Relaxed structures: Pm-3m KMgF3(110) on P63cm YInO3(11-20)

6 cells of KMgF3(110) on 1 of YInO3(11-20), with [1-10] along [1-100]; the film is strained by +3.5% and −2.7% in the plane and +0.1% along its normal. The learned potential PET-MAD placed the film on the substrate, for up to three pairs of terminations. DFT then relaxed up to 6 Å on each side of the interface, with the rest of the substrate held and the rest of the film rigid, and the same atoms of each slab alone.

The interface (126 F, 36 In, 42 K, 42 Mg, 108 O and 36 Y atoms), relaxed in r2SCAN+rVV10:
390
Lattice="10.8692 0 0 0 12.2627 0 0 0 51.84" pbc="T T F"
O 0.003 7.452 6.563
O 3.74 7.335 6.744
O 7.136 7.335 6.744
O 3.496 11.364 6.706
O 7.379 11.364 6.709
In 3.625 9.353 6.822
In 7.252 9.353 6.824
In 0.004 9.472 6.819
O 0.003 11.475 6.855
O 1.821 2.717 7.741
O 9.054 2.717 7.742
Y 1.85 0.365 7.822
Y 9.022 0.365 7.822
O 5.437 3.824 7.773
Y 5.437 6.116 7.79
Y 1.78 6.651 7.826
Y 9.096 6.65 7.826
O 1.811 9.063 7.868
O 9.068 9.062 7.869
O 5.437 9.694 7.874
Y 5.437 12.053 7.874
O 0.003 5.353 8.539
In 0.002 3.209 8.637
In 3.622 3.263 8.644
In 7.251 3.264 8.643
O 3.848 1.115 8.691
O 7.023 1.116 8.69
O 3.39 5.392 8.822
O 7.483 5.391 8.822
O 0.002 1.055 8.958
O 5.436 7.247 9.679
O 2.003 11.483 9.767
O 8.869 11.484 9.766
O 1.633 7.303 9.95
In 5.436 9.348 9.93
In 1.818 9.414 9.92
In 9.053 9.413 9.92
O 9.24 7.302 9.95
O 5.437 11.43 10.057
O 3.622 2.941 10.833
O 7.247 2.941 10.833
O 0 3.621 10.823
Y 3.629 0.442 10.883
Y 7.241 0.442 10.882
Y 0.001 6.011 10.878
Y 3.612 6.46 10.88
Y 7.259 6.46 10.88
O 3.62 9.001 10.901
O 7.253 9 10.9
O 0.001 9.809 10.898
Y 0.001 12.229 10.886
O 5.435 5.332 11.737
O 1.661 1.151 11.834
O 9.208 1.151 11.834
In 1.812 3.252 11.921
In 5.435 3.252 11.921
In 9.057 3.252 11.921
O 1.97 5.332 12.013
O 8.899 5.332 12.013
O 5.435 1.151 12.095
O 0 7.282 12.793
O 3.464 11.463 12.875
O 7.405 11.463 12.875
In 0 9.383 12.967
In 3.623 9.383 12.967
In 7.246 9.383 12.967
O 3.774 7.282 13.054
O 7.096 7.282 13.054
O 0 11.463 13.15
Y 1.812 0.374 14.013
Y 9.058 0.374 14.013
O 1.812 2.905 14.013
O 9.058 2.905 14.013
O 5.435 3.648 14.013
Y 5.435 6.07 14.013
Y 1.812 6.505 14.013
Y 9.058 6.505 14.013
O 1.812 9.037 14.013
O 9.058 9.037 14.013
O 5.435 9.779 14.013
Y 5.435 12.201 14.013
O 0 5.332 14.875
O 3.774 1.151 14.972
O 7.096 1.151 14.972
In 0 3.252 15.059
In 3.623 3.252 15.059
In 7.246 3.252 15.059
O 0 1.151 15.232
O 3.464 5.332 15.15
O 7.405 5.332 15.15
O 5.435 7.282 15.931
O 1.97 11.463 16.013
O 8.899 11.463 16.013
In 1.812 9.383 16.104
In 5.435 9.383 16.105
In 9.057 9.383 16.104
O 1.661 7.282 16.191
O 9.208 7.282 16.191
O 5.435 11.463 16.288
Y 3.623 0.374 17.15
Y 7.246 0.374 17.15
O 3.623 2.905 17.15
O 7.246 2.905 17.15
O 0 3.648 17.15
Y 0 6.07 17.15
Y 3.623 6.505 17.15
Y 7.246 6.505 17.15
O 3.623 9.037 17.15
O 7.246 9.037 17.15
O 0 9.779 17.15
Y 0 12.201 17.15
O 5.435 5.332 18.013
O 1.661 1.151 18.109
O 9.208 1.151 18.109
In 1.812 3.252 18.196
In 5.435 3.252 18.196
In 9.057 3.252 18.196
O 1.97 5.332 18.288
O 8.899 5.332 18.288
O 5.435 1.151 18.37
O 0 7.282 19.068
In 0 9.383 19.242
In 3.623 9.383 19.242
In 7.246 9.383 19.242
O 3.464 11.463 19.15
O 7.405 11.463 19.15
O 3.751 7.287 19.318
O 7.089 7.296 19.309
O 0.018 11.462 19.421
Y 9.079 0.323 20.277
Y 1.819 0.355 20.331
O 1.825 2.87 20.274
O 9.072 2.876 20.257
O 5.405 3.673 20.267
Y 5.404 6.085 20.254
Y 1.799 6.539 20.334
Y 9.077 6.57 20.271
O 1.812 9.053 20.33
O 9.056 9.068 20.346
O 5.432 9.773 20.284
Y 5.413 12.169 20.273
O 7.081 1.171 21.139
O 10.861 5.351 21.134
In 0.008 3.259 21.238
In 7.251 3.286 21.192
O 3.8 1.153 21.272
In 3.614 3.259 21.312
O 7.419 5.359 21.324
O 3.432 5.335 21.448
O 10.858 1.14 21.532
O 5.412 7.226 22.145
O 8.842 11.475 22.326
In 5.438 9.332 22.377
O 2.009 11.53 22.375
O 9.252 7.26 22.473
In 1.829 9.406 22.46
In 9.044 9.376 22.545
O 1.605 7.256 22.555
O 5.451 11.444 22.595
Y 7.217 0.522 23.233
O 7.255 2.925 23.23
O 10.862 3.684 23.271
Y 7.25 6.447 23.255
O 3.599 2.885 23.386
O 3.644 8.939 23.402
O 0.022 9.878 23.435
Y 3.645 0.427 23.482
Y 10.826 6.051 23.457
Y 3.636 6.53 23.46
O 7.198 8.873 23.513
Y 10.829 12.214 23.485
O 5.509 5.317 24.173
In 9.089 3.222 24.282
In 1.741 3.255 24.343
In 5.462 3.285 24.27
O 9.084 1.189 24.352
O 8.762 5.232 24.444
O 1.635 1.239 24.486
O 5.542 1.198 24.57
O 1.952 5.259 24.607
K 5.503 9.622 25.455
F 3.541 11.408 25.455
F 4.262 7.361 25.601
F 10.581 7.213 25.682
K 1.141 9.405 25.849
F 10.629 11.563 25.825
F 10.595 3.326 26.069
F 5.389 3.398 26.404
K 6.515 5.571 26.995
K 0.995 1.199 27.14
F 9.34 9.432 27.084
K 6.497 1.22 27.184
K 1.049 5.429 27.186
Mg 9.408 7.432 27.221
F 3.723 1.339 27.326
F 3.687 9.458 27.323
Mg 9.389 11.441 27.265
Mg 3.704 11.541 27.325
F 9.169 1.319 27.381
F 3.747 5.343 27.441
F 9.21 5.359 27.397
Mg 3.796 7.408 27.395
Mg 3.868 3.35 27.527
Mg 9.302 3.35 27.487
F 2.192 3.312 28.415
F 7.639 3.358 28.413
F 7.874 7.448 28.436
F 7.843 11.449 28.422
F 5.178 11.539 28.528
F 2.361 7.402 28.584
F 5.199 7.393 28.635
F 2.357 11.552 28.608
F 10.601 7.398 28.696
F 10.562 11.524 28.746
F 10.46 3.328 28.933
F 4.951 3.294 29.035
F 6.59 1.262 30
F 6.593 5.39 30.025
Mg 6.599 7.453 29.979
K 9.273 9.448 29.984
K 3.84 9.465 30.049
Mg 6.574 11.46 29.955
K 3.834 1.212 30.132
K 9.281 1.226 30.113
F 1.136 1.287 30.087
Mg 1.129 3.326 30.086
Mg 6.562 3.339 30.07
F 1.15 5.371 30.07
K 9.285 5.437 30.107
Mg 1.113 7.447 30.06
F 1.122 9.461 30.134
F 6.561 9.462 30.069
Mg 1.103 11.476 30.074
K 3.862 5.436 30.152
F 2.593 3.328 31.369
F 8.022 3.324 31.36
F 2.517 7.421 31.432
F 5.233 7.418 31.44
F 7.965 7.428 31.395
F 2.508 11.499 31.442
F 5.21 11.505 31.407
F 7.951 11.495 31.386
F 10.659 7.403 31.481
F 10.659 11.513 31.495
F 5.334 3.329 31.592
F 10.741 3.334 31.569
K 1.139 1.285 32.86
F 3.856 1.285 32.86
K 6.573 1.285 32.86
F 9.29 1.285 32.86
Mg 3.856 3.329 32.86
Mg 9.29 3.329 32.86
K 1.139 5.373 32.86
F 3.856 5.373 32.86
K 6.573 5.373 32.86
F 9.29 5.373 32.86
Mg 3.856 7.416 32.86
Mg 9.29 7.416 32.86
K 1.139 9.46 32.86
F 3.856 9.46 32.86
K 6.573 9.46 32.86
F 9.29 9.46 32.86
Mg 3.856 11.504 32.86
Mg 9.29 11.504 32.86
F 2.497 3.329 34.258
F 5.214 3.329 34.258
F 7.932 3.329 34.258
F 10.649 3.329 34.258
F 2.497 7.416 34.258
F 5.214 7.416 34.258
F 7.932 7.416 34.258
F 10.649 7.416 34.258
F 2.497 11.504 34.258
F 5.214 11.504 34.258
F 7.932 11.504 34.258
F 10.649 11.504 34.258
F 1.139 1.285 35.657
K 3.856 1.285 35.657
F 6.573 1.285 35.657
K 9.29 1.285 35.657
Mg 1.139 3.329 35.657
Mg 6.573 3.329 35.657
F 1.139 5.373 35.657
K 3.856 5.373 35.657
F 6.573 5.373 35.657
K 9.29 5.373 35.657
Mg 1.139 7.416 35.657
Mg 6.573 7.416 35.657
F 1.139 9.46 35.657
K 3.856 9.46 35.657
F 6.573 9.46 35.657
K 9.29 9.46 35.657
Mg 1.139 11.504 35.657
Mg 6.573 11.504 35.657
F 2.497 3.329 37.055
F 5.214 3.329 37.055
F 7.932 3.329 37.055
F 10.649 3.329 37.055
F 2.497 7.416 37.055
F 5.214 7.416 37.055
F 7.932 7.416 37.055
F 10.649 7.416 37.055
F 2.497 11.504 37.055
F 5.214 11.504 37.055
F 7.932 11.504 37.055
F 10.649 11.504 37.055
K 1.139 1.285 38.453
F 3.856 1.285 38.453
K 6.573 1.285 38.453
F 9.29 1.285 38.453
Mg 3.856 3.329 38.453
Mg 9.29 3.329 38.453
K 1.139 5.373 38.453
F 3.856 5.373 38.453
K 6.573 5.373 38.453
F 9.29 5.373 38.453
Mg 3.856 7.416 38.453
Mg 9.29 7.416 38.453
K 1.139 9.46 38.453
F 3.856 9.46 38.453
K 6.573 9.46 38.453
F 9.29 9.46 38.453
Mg 3.856 11.504 38.453
Mg 9.29 11.504 38.453
F 2.497 3.329 39.852
F 5.214 3.329 39.852
F 7.932 3.329 39.852
F 10.649 3.329 39.852
F 2.497 7.416 39.852
F 5.214 7.416 39.852
F 7.932 7.416 39.852
F 10.649 7.416 39.852
F 2.497 11.504 39.852
F 5.214 11.504 39.852
F 7.932 11.504 39.852
F 10.649 11.504 39.852
K 3.833 1.283 41.224
K 9.268 1.283 41.224
K 3.833 5.371 41.224
K 9.268 5.371 41.224
K 3.833 9.458 41.224
K 9.268 9.458 41.224
F 1.146 1.285 41.259
F 6.58 1.285 41.259
Mg 1.129 3.33 41.268
Mg 6.564 3.33 41.268
F 1.146 5.373 41.259
F 6.58 5.373 41.259
Mg 1.129 7.418 41.268
Mg 6.564 7.418 41.268
F 1.146 9.46 41.259
F 6.58 9.46 41.259
Mg 1.129 11.505 41.268
Mg 6.564 11.505 41.268
F 5.075 3.329 42.504
F 10.51 3.329 42.504
F 5.075 7.416 42.504
F 10.51 7.416 42.504
F 5.075 11.504 42.504
F 10.51 11.504 42.504
F 2.324 3.33 42.84
F 7.758 3.33 42.84
F 2.324 7.418 42.84
F 7.758 7.418 42.84
F 2.324 11.505 42.84
F 7.758 11.505 42.84
Mg 3.888 3.33 43.978
Mg 9.322 3.33 43.978
Mg 3.888 7.417 43.978
Mg 9.322 7.417 43.978
Mg 3.888 11.505 43.978
Mg 9.322 11.505 43.978
F 3.66 1.287 44.057
F 9.094 1.287 44.057
F 3.66 5.374 44.057
F 9.094 5.374 44.057
F 3.66 9.462 44.057
F 9.094 9.462 44.057
K 0.98 1.288 44.264
K 6.415 1.288 44.264
K 0.98 5.376 44.264
K 6.415 5.376 44.264
K 0.98 9.463 44.264
K 6.415 9.463 44.264
F 5.22 3.33 45.274
F 10.655 3.33 45.274
F 5.22 7.418 45.274
F 10.655 7.418 45.274
F 5.22 11.505 45.274
F 10.655 11.505 45.274

The strained slab of Pm-3m KMgF3(110) alone (126 F, 42 K and 42 Mg atoms), relaxed in r2SCAN+rVV10:
210
Lattice="10.8692 0 0 0 12.2627 0 0 0 33.6" pbc="T T F"
F 5.236 3.326 7.212
F 10.664 3.326 7.206
F 5.23 7.414 7.209
F 10.668 7.415 7.212
F 5.23 11.502 7.208
F 10.668 11.501 7.21
K 0.976 1.284 8.172
K 6.41 1.281 8.184
K 0.976 5.369 8.172
K 6.409 5.373 8.184
K 0.974 9.459 8.188
K 6.411 9.458 8.169
F 3.656 1.283 8.403
F 9.091 1.282 8.404
F 3.656 5.369 8.403
F 9.091 5.37 8.405
F 3.657 9.458 8.407
F 9.09 9.458 8.403
Mg 3.877 3.326 8.475
Mg 9.31 3.326 8.475
Mg 3.875 7.414 8.476
Mg 9.311 7.414 8.476
Mg 3.876 11.502 8.476
Mg 9.311 11.501 8.475
F 2.289 3.326 9.583
F 7.723 3.326 9.584
F 2.287 7.412 9.582
F 7.721 7.415 9.582
F 2.288 11.503 9.583
F 7.723 11.501 9.583
F 5.031 3.326 9.983
F 10.466 3.325 9.98
F 5.03 7.41 9.982
F 10.464 7.415 9.984
F 5.031 11.504 9.982
F 10.465 11.499 9.982
F 1.132 1.282 11.186
K 3.827 1.282 11.231
F 6.568 1.282 11.186
K 9.263 1.283 11.232
Mg 1.118 3.325 11.176
Mg 6.553 3.326 11.177
F 1.132 5.369 11.185
K 3.827 5.369 11.231
F 6.568 5.369 11.185
K 9.263 5.368 11.232
Mg 1.118 7.413 11.177
Mg 6.553 7.413 11.176
F 1.134 9.457 11.185
K 3.829 9.457 11.233
F 6.567 9.457 11.185
K 9.26 9.457 11.231
Mg 1.118 11.501 11.177
Mg 6.553 11.501 11.177
F 2.54 3.325 12.531
F 7.975 3.325 12.532
F 2.541 7.412 12.53
F 7.975 7.413 12.53
F 2.54 11.501 12.531
F 7.975 11.5 12.531
F 5.265 3.325 12.661
F 10.699 3.325 12.66
F 5.266 7.413 12.661
F 10.7 7.413 12.662
F 5.265 11.5 12.661
F 10.7 11.5 12.661
K 1.131 1.281 14.001
F 3.849 1.281 14.001
K 6.566 1.281 14.001
F 9.283 1.281 14.001
Mg 3.849 3.325 14.001
Mg 9.283 3.325 14.001
K 1.131 5.369 14.001
F 3.849 5.369 14.001
K 6.566 5.369 14.001
F 9.283 5.369 14.001
Mg 3.849 7.412 14.001
Mg 9.283 7.412 14.001
K 1.131 9.456 14.001
F 3.849 9.456 14.001
K 6.566 9.456 14.001
F 9.283 9.456 14.001
Mg 3.849 11.5 14.001
Mg 9.283 11.5 14.001
F 2.49 3.325 15.399
F 5.207 3.325 15.399
F 7.925 3.325 15.399
F 10.642 3.325 15.399
F 2.49 7.412 15.399
F 5.207 7.412 15.399
F 7.925 7.412 15.399
F 10.642 7.412 15.399
F 2.49 11.5 15.399
F 5.207 11.5 15.399
F 7.925 11.5 15.399
F 10.642 11.5 15.399
F 1.131 1.281 16.797
K 3.849 1.281 16.797
F 6.566 1.281 16.797
K 9.283 1.281 16.797
Mg 1.131 3.325 16.797
Mg 6.566 3.325 16.797
F 1.131 5.369 16.797
K 3.849 5.369 16.797
F 6.566 5.369 16.797
K 9.283 5.369 16.797
Mg 1.131 7.412 16.797
Mg 6.566 7.412 16.797
F 1.131 9.456 16.797
K 3.849 9.456 16.797
F 6.566 9.456 16.797
K 9.283 9.456 16.797
Mg 1.131 11.5 16.797
Mg 6.566 11.5 16.797
F 2.49 3.325 18.196
F 5.207 3.325 18.196
F 7.925 3.325 18.196
F 10.642 3.325 18.196
F 2.49 7.412 18.196
F 5.207 7.412 18.196
F 7.925 7.412 18.196
F 10.642 7.412 18.196
F 2.49 11.5 18.196
F 5.207 11.5 18.196
F 7.925 11.5 18.196
F 10.642 11.5 18.196
K 1.131 1.281 19.594
F 3.849 1.281 19.594
K 6.566 1.281 19.594
F 9.283 1.281 19.594
Mg 3.849 3.325 19.594
Mg 9.283 3.325 19.594
K 1.131 5.369 19.594
F 3.849 5.369 19.594
K 6.566 5.369 19.594
F 9.283 5.369 19.594
Mg 3.849 7.412 19.594
Mg 9.283 7.412 19.594
K 1.131 9.456 19.594
F 3.849 9.456 19.594
K 6.566 9.456 19.594
F 9.283 9.456 19.594
Mg 3.849 11.5 19.594
Mg 9.283 11.5 19.594
F 2.49 3.325 20.992
F 5.207 3.325 20.992
F 7.925 3.325 20.992
F 10.642 3.325 20.992
F 2.49 7.412 20.992
F 5.207 7.412 20.992
F 7.925 7.412 20.992
F 10.642 7.412 20.992
F 2.49 11.5 20.992
F 5.207 11.5 20.992
F 7.925 11.5 20.992
F 10.642 11.5 20.992
F 1.139 1.281 22.399
K 3.826 1.279 22.365
F 6.573 1.281 22.399
K 9.261 1.279 22.365
Mg 1.123 3.326 22.409
Mg 6.557 3.326 22.409
F 1.139 5.369 22.399
K 3.826 5.367 22.365
F 6.573 5.369 22.399
K 9.261 5.367 22.365
Mg 1.123 7.414 22.409
Mg 6.557 7.414 22.409
F 1.139 9.457 22.399
K 3.826 9.454 22.365
F 6.573 9.457 22.399
K 9.261 9.454 22.365
Mg 1.123 11.501 22.409
Mg 6.557 11.501 22.409
F 5.069 3.325 23.645
F 10.503 3.325 23.645
F 5.069 7.412 23.645
F 10.503 7.412 23.645
F 5.069 11.5 23.645
F 10.503 11.5 23.645
F 2.317 3.326 23.981
F 7.751 3.326 23.981
F 2.317 7.414 23.981
F 7.751 7.414 23.981
F 2.317 11.501 23.981
F 7.751 11.501 23.981
Mg 3.881 3.326 25.118
Mg 9.315 3.326 25.118
Mg 3.881 7.413 25.118
Mg 9.315 7.413 25.118
Mg 3.881 11.501 25.118
Mg 9.315 11.501 25.118
F 3.653 1.283 25.197
F 9.087 1.283 25.197
F 3.653 5.37 25.197
F 9.087 5.37 25.197
F 3.653 9.458 25.197
F 9.087 9.458 25.197
K 0.973 1.284 25.405
K 6.408 1.284 25.405
K 0.973 5.372 25.405
K 6.408 5.372 25.405
K 0.973 9.459 25.405
K 6.408 9.459 25.405
F 5.213 3.326 26.415
F 10.648 3.326 26.415
F 5.213 7.414 26.415
F 10.648 7.414 26.415
F 5.213 11.502 26.415
F 10.648 11.502 26.415
